Relaxed crystal structures

LiAu3 (Pm-3m), relaxed in PBE:
{"group": "Pm-3m", "cell": {"a": 4.06}, "sites": [["Li", "1a", 0, 0, 0], ["Au", "3c", 0, 0.5, 0.5]]}

BaSn3 (Pm-3m), relaxed in PBE:
{"group": "Pm-3m", "cell": {"a": 4.985}, "sites": [["Ba", "1a", 0, 0, 0], ["Sn", "3c", 0, 0.5, 0.5]]}

La3Sc (Pm-3m), relaxed in PBE:
{"group": "Pm-3m", "cell": {"a": 5.123}, "sites": [["Sc", "1a", 0, 0, 0], ["La", "3c", 0, 0.5, 0.5]]}

LiLa3 (Pm-3m), relaxed in PBE:
{"group": "Pm-3m", "cell": {"a": 5.117}, "sites": [["Li", "1a", 0, 0, 0], ["La", "3c", 0, 0.5, 0.5]]}
